Relaxed structures: P4/nmm LaCuOSe(100) on F-43m YNiSb(110)

3 cells of LaCuOSe(100) on 4 of YNiSb(110), with [001] along [1-10]; the film is strained by +4.1% and +2.0% in the plane and −1.7% along its normal. The learned potential PET-MAD placed the film on the substrate, for up to three pairs of terminations. DFT then relaxed up to 6 Å on each side of the interface, with the rest of the substrate held and the rest of the film rigid, and the same atoms of each slab alone.

The interface (27 Cu, 27 La, 40 Ni, 27 O, 40 Sb, 27 Se and 40 Y atoms), relaxed in r2SCAN+rVV10:
228
Lattice="8.9265 0 0 0 12.624 0 0 0 51.84" pbc="T T F"
Sb 2.232 0.065 6.702
Sb 6.695 0.065 6.702
Sb 2.232 6.377 6.702
Sb 6.695 6.377 6.702
Y 2.229 3.201 6.763
Y 6.692 3.201 6.763
Y 2.229 9.513 6.763
Y 6.692 9.513 6.763
Ni 4.46 1.512 6.954
Ni 8.923 1.512 6.954
Ni 4.46 7.824 6.954
Ni 8.923 7.824 6.954
Sb 4.461 3.168 8.989
Sb 8.924 3.168 8.989
Ni 2.231 4.711 9.005
Ni 6.695 4.711 9.005
Y 0.001 6.306 9.012
Y 4.464 6.306 9.012
Sb 4.461 9.48 8.989
Sb 8.924 9.48 8.989
Ni 2.231 11.023 9.005
Ni 6.695 11.023 9.005
Y 0.001 12.618 9.012
Y 4.464 12.618 9.012
Sb 2.232 0 11.238
Sb 6.695 0 11.238
Ni 0 1.578 11.238
Ni 4.463 1.578 11.238
Y 2.232 3.156 11.238
Y 6.695 3.156 11.238
Sb 2.232 6.312 11.238
Sb 6.695 6.312 11.238
Ni 0 7.89 11.238
Ni 4.463 7.89 11.238
Y 2.232 9.468 11.238
Y 6.695 9.468 11.238
Y 0 0 13.47
Y 4.463 0 13.47
Sb 0 3.156 13.47
Sb 4.463 3.156 13.47
Ni 2.232 4.734 13.47
Ni 6.695 4.734 13.47
Y 0 6.312 13.47
Y 4.463 6.312 13.47
Sb 0 9.468 13.47
Sb 4.463 9.468 13.47
Ni 2.232 11.046 13.47
Ni 6.695 11.046 13.47
Sb 2.232 0 15.701
Sb 6.695 0 15.701
Ni 0 1.578 15.701
Ni 4.463 1.578 15.701
Y 2.232 3.156 15.701
Y 6.695 3.156 15.701
Sb 2.232 6.312 15.701
Sb 6.695 6.312 15.701
Ni 0 7.89 15.701
Ni 4.463 7.89 15.701
Y 2.232 9.468 15.701
Y 6.695 9.468 15.701
Y 0 0 17.933
Y 4.463 0 17.933
Sb 0 3.156 17.933
Sb 4.463 3.156 17.933
Ni 2.232 4.734 17.933
Ni 6.695 4.734 17.933
Y 0 6.312 17.933
Y 4.463 6.312 17.933
Sb 0 9.468 17.933
Sb 4.463 9.468 17.933
Ni 2.232 11.046 17.933
Ni 6.695 11.046 17.933
Sb 2.232 0 20.165
Sb 6.695 0 20.165
Ni 0 1.578 20.165
Ni 4.463 1.578 20.165
Y 2.232 3.156 20.165
Y 6.695 3.156 20.165
Sb 2.232 6.312 20.165
Sb 6.695 6.312 20.165
Ni 0 7.89 20.165
Ni 4.463 7.89 20.165
Y 2.232 9.468 20.165
Y 6.695 9.468 20.165
Y 0.026 0.002 22.394
Sb 4.48 3.142 22.405
Sb 8.906 3.156 22.422
Ni 2.23 4.717 22.393
Ni 6.692 4.732 22.393
Y 0.019 6.305 22.399
Y 4.438 6.291 22.369
Sb 4.481 9.453 22.397
Sb 8.921 9.472 22.394
Ni 2.227 11.035 22.395
Ni 6.691 11.055 22.355
Y 4.418 12.611 22.384
Sb 6.655 0.125 24.476
Sb 6.643 6.415 24.519
Ni 4.449 1.541 24.621
Ni 8.922 1.549 24.63
Y 2.25 3.126 24.594
Ni 4.464 7.847 24.584
Ni 0.017 7.886 24.622
Y 2.232 9.492 24.595
Sb 2.267 6.341 24.717
Y 6.736 9.586 24.688
Sb 2.209 12.622 24.749
Y 6.671 3.239 24.755
Sb 4.476 9.383 26.649
Ni 2.247 4.631 26.72
Y 8.658 6.08 26.704
Y 8.525 12.429 26.802
Sb 0.119 2.983 26.894
Sb 4.393 3.006 26.912
Sb 0.123 9.31 26.881
Ni 2.155 11.129 26.938
Y 4.649 12.404 26.968
Y 4.606 6.305 27.16
Ni 6.701 3.979 27.496
Ni 6.787 10.108 27.511
O 3.283 11.646 28.661
Se 6.633 0.516 29.047
Se 6.923 5.729 29.046
O 3.539 6.917 29.021
Cu 8.369 7.873 29.003
La 2.503 9.147 29.142
Cu 8.072 2.445 29.186
La 2.167 0.992 29.292
La 2.119 4.962 29.402
Cu 8.017 11.129 29.48
O 3.11 2.981 29.66
Se 6.456 9.289 29.675
La 4.801 2.943 31.103
La 4.841 7.114 31.135
O 3.604 9.287 31.139
La 4.79 11.393 31.137
Cu 8.015 0.637 31.182
O 3.617 0.789 31.158
O 3.664 5.084 31.224
Cu 8.015 5.226 31.238
Se 0.706 7.216 31.194
Se 0.758 11.364 31.18
Se 0.302 2.972 31.25
Cu 8.197 9.256 31.378
O 3.597 2.938 33.145
La 2.392 0.845 33.188
Se 6.563 0.8 33.154
La 2.404 5.072 33.198
Se 6.556 5.101 33.182
O 3.607 7.17 33.177
Cu 8.068 7.201 33.162
La 2.393 9.253 33.177
Cu 8.09 11.337 33.155
O 3.601 11.369 33.167
Se 6.576 9.282 33.258
Cu 7.924 2.95 33.363
O 3.649 0.844 35.166
Cu 8.098 0.846 35.164
Se 0.651 2.945 35.166
La 4.851 2.961 35.166
O 3.649 5.052 35.166
Cu 8.098 5.054 35.164
Se 0.651 7.153 35.166
La 4.851 7.169 35.166
O 3.649 9.26 35.166
Cu 8.098 9.262 35.164
Se 0.651 11.361 35.166
La 4.851 11.377 35.166
La 2.399 0.833 37.152
Se 6.596 0.857 37.153
O 3.601 2.945 37.152
Cu 8.07 2.958 37.152
La 2.399 5.041 37.152
Se 6.596 5.065 37.153
O 3.601 7.153 37.152
Cu 8.07 7.166 37.152
La 2.399 9.249 37.152
Se 6.596 9.273 37.153
O 3.601 11.361 37.152
Cu 8.07 11.374 37.152
O 3.649 0.844 39.139
Cu 8.098 0.846 39.137
Se 0.651 2.945 39.139
La 4.851 2.961 39.139
O 3.649 5.052 39.139
Cu 8.098 5.054 39.137
Se 0.651 7.153 39.139
La 4.851 7.169 39.139
O 3.649 9.26 39.139
Cu 8.098 9.262 39.137
Se 0.651 11.361 39.139
La 4.851 11.377 39.139
Se 6.507 0.855 41.049
Se 6.507 5.063 41.049
Se 6.507 9.271 41.049
La 2.406 0.849 41.076
Cu 7.948 2.963 41.077
La 2.406 5.057 41.076
Cu 7.948 7.171 41.077
La 2.406 9.265 41.076
Cu 7.948 11.379 41.077
O 3.607 2.95 41.163
O 3.607 7.158 41.163
O 3.607 11.366 41.163
Cu 7.852 0.854 43.02
Se 0.615 2.959 42.996
Cu 7.852 5.062 43.02
Se 0.615 7.167 42.996
Cu 7.852 9.27 43.02
Se 0.615 11.375 42.996
O 3.568 0.847 43.18
O 3.568 5.055 43.18
O 3.568 9.263 43.18
La 4.718 2.948 43.304
La 4.718 7.156 43.304
La 4.718 11.364 43.304
Cu 7.688 2.959 44.554
Cu 7.688 7.167 44.554
Cu 7.688 11.375 44.554
La 2.154 0.851 44.905
La 2.154 5.059 44.905
La 2.154 9.267 44.905
O 3.126 2.947 45.064
O 3.126 7.155 45.064
O 3.126 11.363 45.064
Se 6.671 0.854 45.156
Se 6.671 5.062 45.156
Se 6.671 9.27 45.156

The strained slab of P4/nmm LaCuOSe(100) alone (27 Cu, 27 La, 27 O and 27 Se atoms), relaxed in r2SCAN+rVV10:
108
Lattice="8.9265 0 0 0 12.624 0 0 0 30.24" pbc="T T F"
Se 6.707 0.88 7.124
Se 6.707 5.088 7.123
Se 6.707 9.296 7.124
O 3.107 2.978 7.156
O 3.106 7.186 7.156
O 3.106 11.394 7.156
La 2.154 0.874 7.333
La 2.154 5.082 7.333
La 2.154 9.29 7.333
Cu 7.691 2.986 7.796
Cu 7.691 7.193 7.795
Cu 7.692 11.401 7.796
La 4.71 2.979 8.961
La 4.71 7.187 8.961
La 4.71 11.395 8.961
O 3.546 0.874 9.074
O 3.546 5.082 9.074
O 3.546 9.29 9.074
Cu 7.803 0.882 9.268
Se 0.654 2.977 9.281
Cu 7.803 5.091 9.267
Se 0.654 7.186 9.281
Cu 7.803 9.298 9.267
Se 0.654 11.393 9.281
O 3.597 2.978 11.096
O 3.597 7.186 11.096
O 3.597 11.394 11.096
La 2.374 0.873 11.178
Se 6.493 0.878 11.24
Cu 7.961 2.988 11.156
La 2.374 5.081 11.178
Se 6.493 5.086 11.239
Cu 7.961 7.195 11.157
La 2.374 9.289 11.178
Se 6.493 9.294 11.239
Cu 7.961 11.405 11.155
O 3.628 0.869 13.136
Cu 8.078 0.871 13.134
Se 0.631 2.97 13.136
La 4.83 2.986 13.136
O 3.628 5.077 13.136
Cu 8.078 5.079 13.134
Se 0.631 7.178 13.136
La 4.83 7.194 13.136
O 3.628 9.285 13.136
Cu 8.078 9.287 13.134
Se 0.631 11.386 13.136
La 4.83 11.402 13.136
La 2.379 0.858 15.122
Se 6.576 0.882 15.123
O 3.58 2.97 15.122
Cu 8.05 2.983 15.122
La 2.379 5.066 15.122
Se 6.576 5.09 15.123
O 3.58 7.178 15.122
Cu 8.05 7.191 15.122
La 2.379 9.274 15.122
Se 6.576 9.298 15.123
O 3.58 11.386 15.122
Cu 8.05 11.399 15.122
O 3.628 0.869 17.109
Cu 8.078 0.871 17.108
Se 0.631 2.97 17.109
La 4.83 2.986 17.11
O 3.628 5.077 17.109
Cu 8.078 5.079 17.108
Se 0.631 7.178 17.109
La 4.83 7.194 17.11
O 3.628 9.285 17.109
Cu 8.078 9.287 17.108
Se 0.631 11.386 17.109
La 4.83 11.402 17.11
La 2.385 0.874 19.047
Se 6.487 0.88 19.02
Cu 7.927 2.988 19.048
La 2.385 5.082 19.047
Se 6.487 5.088 19.02
Cu 7.927 7.196 19.048
La 2.385 9.29 19.047
Se 6.487 9.296 19.02
Cu 7.927 11.404 19.048
O 3.587 2.975 19.133
O 3.587 7.183 19.133
O 3.587 11.391 19.133
Cu 7.831 0.879 20.991
Se 0.595 2.984 20.966
Cu 7.831 5.087 20.991
Se 0.595 7.192 20.966
Cu 7.831 9.295 20.991
Se 0.595 11.4 20.966
O 3.547 0.872 21.15
O 3.547 5.08 21.15
O 3.547 9.288 21.15
La 4.698 2.973 21.274
La 4.698 7.181 21.274
La 4.698 11.389 21.274
Cu 7.667 2.984 22.525
Cu 7.667 7.192 22.525
Cu 7.667 11.4 22.525
La 2.134 0.876 22.875
La 2.134 5.084 22.875
La 2.134 9.292 22.875
O 3.105 2.972 23.035
O 3.105 7.18 23.035
O 3.105 11.388 23.035
Se 6.651 0.879 23.127
Se 6.651 5.087 23.127
Se 6.651 9.295 23.127
